Relaxed point defects in LiAlGe2P4 (I-4)

Each is one defect in a periodic cell, named by the atoms that it adds and removes. Nearby atoms may have rearranged, and its site needn't be the most stable one. Unless it was free, the lattice is the bulk crystal's, which may come from another functional.

Li in place of one P atom (Al6Ge12Li7P23, charge +1, atomic moments summing to 0.6 μB), loosely relaxed in r2SCAN:
48
Lattice="2.7435 -8.2304 -5.3627 2.7435 8.2304 -5.3627 8.2304 -2.7435 5.3627" pbc="T T T"
Al 5.57 -2.727 -7.962
Al 5.3 2.987 -7.798
P 4.147 -4.117 -6.686
P 4.197 1.303 -6.669
P 6.933 -1.317 -6.619
Li 2.807 -2.675 -5.393
Ge 5.315 -5.615 -5.29
Li 8.255 -2.802 -5.278
Ge 5.571 -0.004 -5.29
Li 2.837 2.773 -5.323
Li 3.334 -7.728 -4.853
P 6.722 -4.2 -4.035
P 12.418 -4.049 -3.975
P 4.183 -1.336 -3.998
P 9.675 -1.331 -4.004
P 6.873 1.412 -3.979
P 4.225 4.165 -3.979
Ge 5.392 -8.111 -2.723
Al 8.231 -5.459 -2.685
Ge 5.537 -2.716 -2.684
Ge 10.997 -2.714 -2.669
Al 2.83 0.077 -2.655
Al 8.28 0.044 -2.644
Ge 5.545 2.789 -2.618
P 9.7 -9.508 -1.258
P 6.891 -6.879 -1.346
P 9.614 -4.051 -1.336
P 4.175 -4.023 -1.275
P 6.909 -1.386 -1.316
P 1.463 -1.341 -1.274
P 9.69 1.448 -1.292
P 4.132 1.486 -1.277
P 6.965 4.125 -1.278
Li 10.036 4.573 -0.998
Ge 8.236 -8.209 0.002
Li 5.566 -5.462 0.048
Ge 8.284 -2.696 0.015
Li 5.523 0.037 -0.029
Ge 2.807 -2.687 0.079
Ge 8.296 2.755 0.067
P 9.616 -6.806 1.29
P 9.618 -1.337 1.349
P 6.925 1.404 1.339
P 6.947 -4.027 1.396
P 4.102 -1.266 1.364
Ge 8.313 -5.447 2.687
Al 5.483 -2.612 2.69
Ge 8.293 0.061 2.686

Li in place of one P atom (Al6Ge12Li7P23, charge +3, atomic moments summing to 0.5 μB), loosely relaxed in r2SCAN:
48
Lattice="2.7435 -8.2304 -5.3627 2.7435 8.2304 -5.3627 8.2304 -2.7435 5.3627" pbc="T T T"
Li 5.891 0.412 -8.944
Al 5.649 -2.723 -8.033
Al 5.243 3.157 -7.815
P 4.655 -4.655 -6.91
P 4.3 1.288 -6.852
P 6.954 -1.266 -6.691
Li 3.022 -2.859 -5.561
Li 2.897 2.716 -5.427
Li 8.208 -2.801 -5.3
Ge 5.573 0.04 -5.323
Li 8.236 2.73 -5.293
Ge 5.087 -5.766 -4.669
P 4.178 -1.333 -4.065
P 9.661 -1.327 -4.053
P 4.251 4.195 -4.09
P 6.722 -4.209 -4.018
P 12.311 -4.165 -3.89
P 6.807 1.406 -3.909
Al 2.682 0.03 -2.786
Ge 5.66 -8.196 -2.669
Al 8.269 -5.449 -2.68
Ge 5.545 -2.689 -2.702
Ge 10.925 -2.715 -2.683
Al 8.302 0.037 -2.647
Ge 5.528 2.893 -2.647
P 3.47 1.978 -1.479
P 9.69 -9.489 -1.297
P 6.931 -6.843 -1.291
P 9.645 -4.081 -1.31
P 4.209 -4.021 -1.3
P 1.476 -1.355 -1.313
P 6.889 -1.362 -1.339
P 9.719 1.441 -1.323
P 6.944 4.155 -1.275
Li 10.346 4.845 -0.621
Li 5.403 0.254 -0.221
Ge 8.277 -8.199 0.008
Ge 8.197 -2.768 -0.048
Ge 2.869 -2.646 0.018
Ge 8.296 2.735 -0.008
P 9.604 -6.722 1.232
P 9.566 -1.391 1.173
P 4.232 -1.256 1.272
P 6.931 1.406 1.304
P 6.898 -4.064 1.362
Ge 8.277 -0.061 2.558
Ge 8.285 -5.4 2.666
Al 5.538 -2.642 2.684

Li in place of one P atom (Al6Ge12Li7P23, charge -1, atomic moments summing to 0.4 μB), loosely relaxed in r2SCAN:
48
Lattice="2.7435 -8.2304 -5.3627 2.7435 8.2304 -5.3627 8.2304 -2.7435 5.3627" pbc="T T T"
Al 5.508 -2.775 -7.992
Ge 8.045 -0.007 -8.05
P 4.286 1.328 -6.833
P 4.005 -4.063 -6.718
P 6.903 -1.471 -6.574
Ge 5.531 -0.038 -5.389
Li 2.845 2.69 -5.438
Ge 5.529 5.428 -5.324
Li 8.184 -2.938 -5.216
Ge 4.835 -5.584 -5.114
Li 2.947 -7.923 -5.046
P 6.863 1.353 -4.058
P 6.549 -4.288 -4.047
P 12.387 -4.092 -4.038
P 9.659 -1.397 -4.036
P 4.125 -1.319 -4.042
P 4.169 4.087 -4.009
Al 2.858 -5.413 -2.893
Al 8.104 -5.505 -2.712
Ge 11.009 -2.754 -2.697
Ge 5.467 -2.729 -2.704
Al 8.261 -0.001 -2.701
Al 2.76 0.082 -2.7
Ge 5.516 2.702 -2.661
Al 8.292 5.492 -2.615
P 6.842 -6.989 -1.36
P 4.129 -4.092 -1.369
P 9.513 -4.043 -1.394
P 6.84 -1.372 -1.356
P 9.675 -9.542 -1.269
P 1.423 -1.353 -1.251
P 9.621 1.415 -1.312
P 3.938 1.603 -1.313
P 6.898 4.072 -1.314
Li 5.427 0.061 -0.08
Ge 8.227 -8.217 0.008
Li 5.542 -5.494 -0.032
Li 10.884 -5.396 -0.025
Ge 8.21 -2.693 -0.018
Ge 8.267 2.759 0.018
Li 2.858 0.157 0.184
P 9.527 -6.798 1.341
P 6.904 -4.077 1.344
P 9.543 -1.327 1.309
P 6.848 1.423 1.29
P 4.114 -1.435 1.41
Ge 8.22 -5.431 2.725
Ge 8.188 0.077 2.663

Li in place of one Al atom (Al5Ge12Li7P24, charge -2), relaxed in r2SCAN:
48
Lattice="2.7435 -8.2304 -5.3627 2.7435 8.2304 -5.3627 8.2304 -2.7435 5.3627" pbc="T T T"
Al 5.5 -2.762 -8.057
Li 5.474 2.73 -8.066
P 4.145 -4.176 -6.685
P 6.846 -1.329 -6.716
P 4.09 1.3 -6.691
Li 8.215 -2.737 -5.368
Li 13.712 -2.747 -5.355
Ge 5.432 -0.012 -5.392
Ge 5.49 -5.541 -5.338
Li 2.739 -2.763 -5.343
P 4.162 -6.878 -4.054
P 6.823 1.343 -4.069
P 4.182 4.135 -4.066
P 6.821 -4.125 -4.024
P 12.289 -4.137 -4.017
P 4.174 -1.389 -4.007
P 9.646 -1.375 -4.031
Ge 5.464 -8.218 -2.743
Al 8.195 -5.505 -2.668
Al 2.76 -0.01 -2.68
Al 8.247 0.004 -2.702
Ge 5.51 2.74 -2.723
Ge 5.483 -2.765 -2.626
Ge 10.965 -2.754 -2.627
P 4.141 1.425 -1.356
P 9.575 -9.534 -1.293
P 6.821 -6.914 -1.344
P 4.126 -4.073 -1.336
P 9.57 -4.113 -1.319
P 1.377 -1.404 -1.329
P 6.904 -1.399 -1.34
P 9.594 1.434 -1.349
P 6.861 4.076 -1.333
Ge 8.214 -8.165 0.029
Li 5.487 -5.46 -0.007
Ge 2.81 -2.74 -0.04
Ge 8.233 -2.743 0.007
Li 5.492 -0.013 -0.012
Li 10.979 -0.001 -0.027
Ge 8.223 2.735 0
P 9.53 -6.836 1.339
P 6.874 -4.072 1.349
P 4.09 -1.381 1.348
P 9.575 -1.37 1.339
P 6.888 1.37 1.344
Ge 8.243 -5.474 2.634
Al 5.487 -2.716 2.699
Ge 8.228 -0.011 2.701

Li in place of one Al atom (Al5Ge12Li7P24, charge -1, atomic moments summing to 0.5 μB), relaxed in r2SCAN:
48
Lattice="2.7435 -8.2304 -5.3627 2.7435 8.2304 -5.3627 8.2304 -2.7435 5.3627" pbc="T T T"
Li 5.474 2.657 -8.109
Al 5.505 -2.763 -8.05
P 4.158 -4.185 -6.688
P 6.852 -1.329 -6.715
P 4.074 1.311 -6.693
Ge 5.518 -5.546 -5.365
Li 2.788 -2.765 -5.355
Li 8.215 -2.733 -5.36
Ge 5.454 0.01 -5.404
Li 2.746 2.735 -5.365
Li 13.675 -2.752 -5.344
Ge 10.94 0.051 -5.329
P 4.207 -6.915 -4.097
P 6.84 1.359 -4.076
P 4.184 4.131 -4.056
P 6.829 -4.137 -4.026
P 12.288 -4.144 -3.999
P 4.187 -1.372 -4.032
P 9.646 -1.38 -4.014
Ge 5.479 -8.24 -2.735
Al 8.198 -5.518 -2.666
Ge 5.509 -2.744 -2.652
Al 2.777 -0.001 -2.69
Al 8.249 0.007 -2.697
Ge 5.523 2.743 -2.72
Ge 10.967 -2.768 -2.612
Al 8.228 5.505 -2.641
P 4.037 -4.02 -1.426
P 4.167 1.416 -1.366
P 9.573 -9.53 -1.289
P 6.805 -6.904 -1.338
P 9.558 -4.124 -1.305
P 1.389 -1.385 -1.329
P 6.904 -1.402 -1.333
P 9.586 1.424 -1.318
P 6.859 4.073 -1.318
Li 5.437 -5.435 -0.052
Ge 2.794 -2.717 0.003
Ge 8.23 -2.75 0.022
Li 5.503 -0.011 -0.01
Ge 8.216 2.739 0.022
P 9.509 -6.78 1.311
P 6.851 -4.082 1.339
P 9.565 -1.377 1.348
P 4.119 -1.38 1.352
P 6.89 1.361 1.351
Ge 8.211 -5.468 2.682
Ge 8.229 -0.011 2.707

Li in place of one Ge atom (Al6Ge11Li7P24, charge -3), relaxed in r2SCAN:
48
Lattice="2.7435 -8.2304 -5.3627 2.7435 8.2304 -5.3627 8.2304 -2.7435 5.3627" pbc="T T T"
Al 5.557 -2.793 -8.09
Ge 8.226 -0.028 -8.032
Al 5.459 2.735 -7.962
P 4.125 -4.143 -6.693
P 6.884 -1.397 -6.69
P 4.137 1.28 -6.618
Ge 5.447 -5.583 -5.392
Li 8.291 -2.798 -5.351
Li 8.193 2.7 -5.353
Li 2.768 2.791 -5.365
Ge 5.597 -0.036 -5.319
Ge 5.388 5.522 -5.327
P 4.101 -6.847 -3.958
P 6.769 -4.16 -4.049
P 12.361 -4.136 -3.978
P 4.145 -1.37 -4.04
P 9.678 -1.384 -4
P 6.848 1.301 -4.016
P 4.157 4.147 -4.047
Al 8.233 -5.496 -2.728
Ge 5.452 -2.764 -2.685
Ge 11.024 -2.759 -2.673
Al 2.75 0.036 -2.663
Al 8.222 0.007 -2.74
Li 5.499 2.736 -2.683
Ge 10.94 2.739 -2.678
Al 8.206 5.476 -2.629
P 9.623 -9.529 -1.363
P 1.355 -1.38 -1.389
P 6.86 -1.42 -1.353
P 6.884 -6.894 -1.342
P 9.579 -4.074 -1.346
P 4.067 -4.04 -1.284
P 4.034 1.407 -1.346
P 9.586 1.397 -1.34
P 6.926 4.09 -1.337
Li 10.968 -10.966 -0.001
Ge 8.24 -8.241 -0.001
Li 10.956 -5.494 -0.005
Ge 8.211 -2.737 -0.005
Li 5.445 0.036 -0.048
Ge 8.265 2.837 -0.04
P 6.874 -4.103 1.319
P 4.087 -1.363 1.329
P 9.565 -1.358 1.299
P 6.926 1.415 1.275
P 9.562 -6.878 1.358
Ge 8.246 0.048 2.65

Li in place of one Ge atom (Al6Ge11Li7P24, charge -2, atomic moments summing to 0.5 μB), relaxed in r2SCAN:
48
Lattice="2.7435 -8.2304 -5.3627 2.7435 8.2304 -5.3627 8.2304 -2.7435 5.3627" pbc="T T T"
Al 5.541 -2.779 -8.062
Ge 8.226 -0.021 -8.024
Al 5.457 2.735 -7.968
P 4.118 -4.141 -6.687
P 6.908 -1.41 -6.681
P 4.155 1.27 -6.619
Ge 5.428 -5.574 -5.367
Li 8.299 -2.845 -5.367
Ge 10.977 -0.01 -5.357
Li 2.759 2.737 -5.374
Li 8.196 2.719 -5.366
Ge 5.6 -0.052 -5.316
Ge 5.413 5.535 -5.343
P 4.109 4.168 -4.093
P 4.096 -6.857 -3.954
P 6.769 -4.165 -4.044
P 12.366 -4.121 -3.972
P 4.15 -1.369 -4.032
P 9.676 -1.413 -4.015
P 6.877 1.298 -4.032
Al 8.227 -5.494 -2.711
Ge 5.458 -2.763 -2.686
Ge 11.021 -2.761 -2.655
Al 2.74 0.027 -2.666
Al 8.229 -0.015 -2.718
Li 5.487 2.732 -2.698
Ge 10.947 2.749 -2.684
Al 8.239 5.506 -2.647
P 9.626 -9.522 -1.35
P 1.347 -1.377 -1.379
P 4.007 1.443 -1.37
P 6.97 4.06 -1.39
P 6.88 -6.896 -1.333
P 9.583 -4.078 -1.339
P 4.069 -4.041 -1.294
P 6.852 -1.416 -1.347
P 9.586 1.42 -1.334
Li 5.444 0.062 -0.066
Li 10.966 -10.961 0.001
Li 10.951 -5.492 0.01
Ge 8.209 -2.739 -0.01
Ge 8.272 2.833 0
P 6.875 -4.101 1.313
P 9.553 -1.362 1.305
P 4.085 -1.345 1.323
P 6.918 1.417 1.286
P 9.555 -6.88 1.363
Ge 8.242 0.047 2.657

Al in place of one P atom (Al7Ge12Li6P23, charge -2), loosely relaxed in r2SCAN:
48
Lattice="2.7435 -8.2304 -5.3627 2.7435 8.2304 -5.3627 8.2304 -2.7435 5.3627" pbc="T T T"
Al 5.533 -2.73 -8.04
P 4.15 -4.09 -6.728
P 6.881 -1.377 -6.646
P 4.105 1.331 -6.635
Ge 5.442 -5.508 -5.385
Ge 5.507 -0.016 -5.362
Li 2.755 -2.753 -5.325
Li 8.249 -2.769 -5.321
Li 2.744 2.779 -5.348
Al 3.99 -7.104 -4.281
P 6.884 1.362 -4.065
P 4.198 4.156 -4.054
P 12.274 -4.162 -3.99
P 6.813 -4.129 -4.021
P 9.674 -1.373 -4.019
P 4.157 -1.339 -3.988
Al 2.716 -5.537 -2.765
Ge 5.472 -8.258 -2.731
Al 8.189 -5.505 -2.661
Ge 5.489 -2.765 -2.67
Al 8.269 0.006 -2.678
Ge 5.566 2.777 -2.726
Ge 10.986 -2.747 -2.637
Al 2.789 0.078 -2.627
P 9.591 -9.495 -1.389
P 4.047 -4.069 -1.357
P 4.182 1.521 -1.368
P 6.845 -6.943 -1.338
P 9.589 -4.088 -1.308
P 6.884 -1.412 -1.324
P 9.603 1.451 -1.317
P 6.912 4.113 -1.34
P 1.388 -1.233 -1.201
Li 10.58 5.267 -0.247
Li 5.507 -5.452 -0.055
Ge 8.236 -8.203 -0.01
Ge 2.781 -2.673 0.011
Ge 8.246 -2.736 0.025
Li 5.442 -0.013 -0.034
Ge 8.196 2.736 0.023
P 6.936 -4.126 1.342
P 9.579 -1.347 1.349
P 6.845 1.361 1.32
P 9.528 -6.86 1.36
P 4.14 -1.422 1.383
Ge 8.321 -5.443 2.723
Al 5.561 -2.746 2.664
Ge 8.245 0.06 2.673

Al in place of one P atom (Al7Ge12Li6P23, charge -1, atomic moments summing to 0.4 μB), loosely relaxed in r2SCAN:
48
Lattice="2.7435 -8.2304 -5.3627 2.7435 8.2304 -5.3627 8.2304 -2.7435 5.3627" pbc="T T T"
Ge 8.225 -0.049 -8.079
Al 5.544 -2.716 -8.043
Al 5.365 2.747 -8.03
P 4.149 -4.095 -6.759
P 6.902 -1.386 -6.636
P 4.069 1.325 -6.584
Ge 5.436 -5.54 -5.47
Li 2.751 -2.761 -5.362
Ge 5.528 -0.016 -5.369
Li 8.24 -2.789 -5.284
Ge 10.965 0.041 -5.327
Li 2.733 2.794 -5.307
Al 3.985 -6.971 -4.146
P 6.771 -4.187 -4.052
P 6.883 1.367 -4.057
P 12.308 -4.11 -3.987
P 4.176 -1.367 -4.044
P 9.668 -1.37 -3.992
P 4.211 4.161 -4.046
Al 8.18 -5.514 -2.683
Ge 5.482 -2.788 -2.705
Al 2.807 0.044 -2.707
Al 8.255 0.011 -2.667
Ge 5.567 2.776 -2.722
Ge 10.978 -2.747 -2.62
P 4.087 -4.098 -1.35
P 4.179 1.477 -1.406
P 9.612 -9.472 -1.32
P 6.852 -6.943 -1.336
P 9.568 -4.1 -1.322
P 1.461 -1.353 -1.309
P 6.862 -1.426 -1.347
P 9.609 1.456 -1.299
P 6.903 4.116 -1.32
Li 10.671 5.225 -0.306
Li 5.524 -5.466 -0.034
Ge 2.82 -2.718 0.008
Ge 8.23 -2.733 0.004
Li 5.464 0.001 -0.046
Ge 8.221 2.765 0.034
P 9.557 -1.357 1.339
P 6.864 1.378 1.309
P 9.521 -6.808 1.378
P 6.901 -4.078 1.357
P 4.149 -1.395 1.358
Ge 8.244 -5.426 2.71
Al 5.534 -2.703 2.706
Ge 8.236 0.058 2.665

Al in place of one Li atom (Al7Ge12Li5P24, charge +2), loosely relaxed in r2SCAN:
48
Lattice="2.7435 -8.2304 -5.3627 2.7435 8.2304 -5.3627 8.2304 -2.7435 5.3627" pbc="T T T"
Al 5.529 -2.762 -8.016
Ge 8.235 -0.051 -8.012
Al 5.435 2.778 -8.018
P 4.108 -4.145 -6.689
P 6.847 -1.338 -6.659
P 4.117 1.337 -6.681
Ge 5.497 -5.474 -5.405
Al 13.713 -2.74 -5.361
Li 2.748 2.753 -5.367
Li 8.205 -2.784 -5.345
Ge 5.474 0.007 -5.348
Ge 10.943 0.009 -5.324
Ge 5.489 5.479 -5.316
P 4.137 -6.849 -4.027
P 6.781 -4.149 -4.006
P 12.32 -4.123 -4.032
P 4.14 -1.376 -4.038
P 9.621 -1.383 -4.041
P 6.823 1.372 -4.041
P 4.15 4.11 -4.022
Al 8.242 -5.489 -2.695
Ge 5.475 -2.729 -2.679
Ge 10.96 -2.702 -2.665
Al 2.771 0.033 -2.711
Al 8.211 -0.007 -2.694
Ge 5.498 2.734 -2.685
Ge 10.913 2.74 -2.713
Al 8.215 5.445 -2.709
P 9.604 -9.559 -1.333
P 6.879 -6.912 -1.35
P 9.61 -4.081 -1.346
P 4.081 -4.044 -1.336
P 1.366 -1.399 -1.332
P 6.858 -1.41 -1.331
P 4.12 1.407 -1.328
P 9.606 1.392 -1.343
P 6.857 4.077 -1.326
Ge 8.234 2.723 -0.053
Li 5.471 -5.493 -0.041
Li 10.965 -5.48 -0.009
Ge 8.239 -2.739 -0.029
Li 5.506 0.013 -0.001
P 9.555 -6.839 1.326
P 6.888 -4.104 1.289
P 4.088 -1.361 1.332
P 9.578 -1.382 1.307
P 6.926 1.387 1.33
Ge 8.288 0.01 2.643

Ge in place of one Li atom (Al6Ge13Li5P24, charge +3), loosely relaxed in r2SCAN:
48
Lattice="2.7435 -8.2304 -5.3627 2.7435 8.2304 -5.3627 8.2304 -2.7435 5.3627" pbc="T T T"
Al 5.556 -2.768 -8.008
Ge 8.239 -0.08 -7.996
Al 5.404 2.792 -8.01
P 4.105 -4.134 -6.691
P 4.115 1.338 -6.678
P 6.845 -1.343 -6.641
Ge 5.503 -5.467 -5.432
Ge 13.711 -2.736 -5.355
Li 2.752 2.759 -5.369
Li 8.186 -2.813 -5.328
Ge 5.469 0.009 -5.341
Ge 10.931 0.007 -5.295
Ge 5.496 5.476 -5.288
P 6.827 1.375 -4.051
P 4.133 -6.847 -4.031
P 6.752 -4.174 -3.982
P 12.326 -4.124 -4.038
P 4.131 -1.377 -4.037
P 9.606 -1.394 -4.043
P 4.152 4.103 -4.02
Al 8.252 -5.488 -2.694
Ge 5.467 -2.719 -2.675
Ge 10.953 -2.679 -2.66
Al 8.2 -0.01 -2.699
Al 2.783 0.058 -2.718
Ge 5.507 2.728 -2.691
Ge 10.885 2.74 -2.722
Al 8.212 5.419 -2.716
P 6.898 -6.929 -1.361
P 9.62 -4.082 -1.351
P 9.609 1.381 -1.35
P 9.609 -9.563 -1.325
P 4.062 -4.027 -1.343
P 1.362 -1.386 -1.32
P 6.854 -1.409 -1.33
P 4.132 1.406 -1.326
P 6.85 4.077 -1.325
Li 5.469 -5.496 -0.068
Ge 8.236 2.716 -0.084
Li 10.964 -5.477 -0.01
Ge 8.244 -2.736 -0.04
Li 5.522 0.025 0.007
P 9.551 -6.824 1.325
P 6.887 -4.104 1.272
P 4.102 -1.354 1.338
P 9.584 -1.383 1.297
P 6.948 1.4 1.338
Ge 8.318 0.014 2.632

Ge in place of one Li atom (Al6Ge13Li5P24, charge +1), loosely relaxed in r2SCAN:
48
Lattice="2.7435 -8.2304 -5.3627 2.7435 8.2304 -5.3627 8.2304 -2.7435 5.3627" pbc="T T T"
Ge 8.205 -0.048 -8.097
Al 5.428 2.712 -8.087
Al 5.563 -2.755 -8.04
P 4.125 -4.128 -6.726
P 6.875 -1.33 -6.687
P 4.112 1.346 -6.664
Ge 5.447 -5.524 -5.446
Ge 5.494 -0.005 -5.363
Li 8.215 -2.758 -5.338
Li 2.736 2.742 -5.306
Li 8.259 2.766 -5.232
P 4.044 -6.946 -4.148
P 6.76 -4.17 -4.092
P 4.147 -1.39 -4.072
P 12.29 -4.108 -3.954
P 9.609 -1.325 -4.032
P 6.82 1.352 -4.006
P 4.209 4.113 -4.037
Al 8.195 -5.463 -2.715
Ge 5.478 -2.78 -2.714
Ge 10.94 -2.673 -2.652
Al 2.817 0.007 -2.725
Ge 5.505 2.741 -2.668
Al 8.214 -0.002 -2.642
Al 8.247 5.515 -2.618
P 6.718 -6.792 -1.398
P 4.207 -4.225 -1.38
P 9.47 -9.351 -1.274
P 9.559 -4.052 -1.346
P 1.64 -1.534 -1.333
P 6.831 -1.438 -1.328
P 4.131 1.398 -1.332
P 9.618 1.421 -1.293
P 6.866 4.093 -1.307
Ge 8.082 -8.059 0.012
Li 10.949 -5.477 -0.049
Ge 2.918 -2.876 0.003
Ge 8.203 -2.74 0.019
Li 5.505 0.005 -0.007
Ge 8.232 2.754 -0.01
P 9.544 -6.821 1.333
P 4.142 -1.395 1.329
P 6.895 1.403 1.325
P 6.932 -4.07 1.44
P 9.542 -1.388 1.373
Ge 8.273 -5.478 2.731
Ge 8.229 0.05 2.665
Ge 8.123 -2.877 5.107

Ge in place of one Li atom (Al6Ge13Li5P24, charge +2, atomic moments summing to 0.5 μB), loosely relaxed in r2SCAN:
48
Lattice="2.7435 -8.2304 -5.3627 2.7435 8.2304 -5.3627 8.2304 -2.7435 5.3627" pbc="T T T"
Al 5.557 -2.764 -8.021
Ge 8.229 -0.051 -8.032
Al 5.424 2.762 -8.031
P 4.114 -4.134 -6.702
P 6.859 -1.334 -6.665
P 4.112 1.342 -6.672
Ge 5.482 -5.491 -5.429
Ge 5.477 0 -5.352
Li 8.21 -2.778 -5.345
Ge 10.889 0.08 -5.324
Li 2.741 2.748 -5.34
Li 8.226 2.742 -5.328
Ge 5.564 5.422 -5.322
P 4.107 -6.873 -4.053
P 6.772 -4.161 -4.042
P 12.313 -4.118 -3.996
P 4.139 -1.386 -4.05
P 9.614 -1.363 -4.041
P 6.818 1.356 -4.026
P 4.173 4.105 -4.028
Al 8.228 -5.477 -2.707
Ge 5.475 -2.754 -2.694
Ge 10.947 -2.68 -2.657
Al 2.794 0.031 -2.723
Al 8.205 -0.014 -2.675
Ge 5.501 2.73 -2.683
Ge 10.939 2.739 -2.684
Al 8.213 5.464 -2.687
P 6.82 -6.856 -1.366
P 9.519 -9.455 -1.332
P 4.135 -4.117 -1.348
P 9.592 -4.071 -1.348
P 1.493 -1.473 -1.34
P 6.841 -1.426 -1.329
P 4.127 1.401 -1.329
P 9.608 1.393 -1.327
P 6.857 4.08 -1.324
Ge 8.239 2.738 -0.052
Li 10.956 -5.478 -0.027
Ge 8.219 -2.745 -0.012
Li 5.514 0.016 -0.002
P 9.551 -6.827 1.33
P 6.898 -4.096 1.349
P 4.11 -1.365 1.328
P 9.561 -1.389 1.328
P 6.928 1.401 1.327
Ge 8.277 0.029 2.645
Ge 8.204 -2.771 5.267

Ge in place of one Al atom (Al15Ge33Li16P64, charge +1), relaxed in r2SCAN:
128
Lattice="0 -10.9739 -10.7254 -10.9739 0 -10.7254 10.9739 0 -10.7254" pbc="T T T"
P -1.364 -9.613 -28.133
Ge 0.033 -10.968 -26.797
Li 2.761 -8.249 -26.791
P -4.157 -9.618 -25.479
P 1.345 -9.602 -25.464
P -1.341 -6.861 -25.465
Ge 0 -8.233 -24.115
Al -2.754 -5.485 -24.115
Al 2.749 -5.495 -24.119
P -6.872 -9.568 -22.782
P -1.376 -9.567 -22.776
P 4.122 -9.56 -22.774
P -4.117 -6.9 -22.77
P 1.375 -6.898 -22.774
P -1.369 -4.08 -22.782
Li 5.49 -5.494 -21.45
Li -5.487 -10.969 -21.45
Ge -2.74 -8.23 -21.448
Ge 2.744 -8.233 -21.449
Li -5.488 -5.483 -21.44
Li 0.002 -5.486 -21.442
P -9.58 -9.601 -20.132
P -4.07 -9.602 -20.124
P 1.411 -9.596 -20.121
P 6.904 -9.59 -20.121
P -6.897 -6.877 -20.121
P -1.408 -6.865 -20.121
P 4.077 -6.865 -20.125
P -4.072 -4.105 -20.117
P 1.416 -4.11 -20.118
P -1.402 -1.387 -20.127
Ge 2.743 -10.972 -18.774
Al -5.472 -8.238 -18.768
Al 0 -8.232 -18.766
Al 5.479 -8.227 -18.769
Ge -2.738 -5.486 -18.774
Ge 2.745 -5.493 -18.771
Al 0 -2.755 -18.765
Al -5.487 -2.744 -18.763
Al 5.488 -2.747 -18.767
Ge 8.227 -5.486 -18.742
Ge 2.756 -0.004 -18.742
P -6.845 -9.64 -17.412
P -1.37 -9.643 -17.421
P 4.121 -9.642 -17.424
P -9.605 -6.852 -17.412
P -4.117 -6.817 -17.427
P 1.371 -6.823 -17.422
P 6.85 -6.823 -17.416
P -6.868 -4.168 -17.416
P -1.37 -4.154 -17.418
P 4.12 -4.159 -17.422
P -4.102 -1.322 -17.418
P 1.365 -1.331 -17.42
Li -2.744 -8.229 -16.093
Li 2.746 -8.232 -16.09
Li 8.215 -8.214 -16.067
Ge -5.48 -5.491 -16.091
Ge 0.003 -5.489 -16.098
Ge 5.484 -5.484 -16.08
Ge 10.949 -5.498 -16.073
Li -2.738 -2.74 -16.083
Li 2.748 -2.743 -16.088
Li 8.229 -2.747 -16.086
Ge 5.495 -0.009 -16.082
P -4.144 -9.611 -14.763
P 1.336 -9.612 -14.769
P -1.333 -6.851 -14.77
P 4.152 -6.857 -14.758
P -6.81 -6.849 -14.752
P -9.633 -4.142 -14.766
P -4.155 -4.117 -14.765
P 1.332 -4.119 -14.77
P 6.822 -4.122 -14.756
P -6.817 -1.371 -14.766
P -1.333 -1.351 -14.764
P 4.154 -1.367 -14.756
Ge -5.476 -8.238 -13.407
Ge 0.001 -8.232 -13.43
Ge 5.488 -8.226 -13.405
Al -2.741 -5.485 -13.418
Al 2.744 -5.478 -13.415
Ge -5.488 -2.745 -13.411
Ge 0.01 -2.74 -13.414
Ge 5.487 -2.746 -13.407
Al -2.746 -0.001 -13.393
Al 2.758 -0.002 -13.389
Al 8.234 -0.015 -13.416
P -1.363 -9.574 -12.075
P -4.095 -6.896 -12.053
P 1.365 -6.891 -12.074
P -6.856 -4.078 -12.056
P -1.381 -4.07 -12.07
P 4.114 -4.081 -12.059
P -9.589 -1.42 -12.067
P -4.118 -1.415 -12.054
P 1.373 -1.407 -12.054
P 6.861 -1.408 -12.059
Ge -2.733 -8.26 -10.745
Ge 2.741 -8.205 -10.747
Li 0.011 -5.47 -10.741
Ge -8.229 -2.751 -10.729
Ge -2.74 -2.742 -10.73
Ge 2.749 -2.743 -10.735
Ge 8.228 -2.746 -10.735
Li -0.002 -0.001 -10.716
Li 5.489 -0.004 -10.716
Li 10.965 -0.017 -10.742
P -1.385 -6.864 -9.407
P -4.064 -4.124 -9.402
P 1.408 -4.105 -9.4
P -6.904 -1.369 -9.404
P -1.41 -1.384 -9.395
P 4.075 -1.382 -9.393
Ge 2.747 -5.486 -8.073
Ge 8.235 -0.007 -8.073
Ge 0.003 -8.234 -8.049
Al 0.006 -2.736 -8.039
Ge -2.739 -0.003 -8.045
P -1.36 -4.158 -6.692
P -4.117 -1.336 -6.699
P 1.374 -1.332 -6.696
Li 2.739 -2.747 -5.361
Ge 0.001 -0.002 -5.373
Ge 5.486 0.001 -5.368
P -1.324 -1.374 -4.044
Ge 0 -2.752 -2.69
Al 2.743 -0.004 -2.692
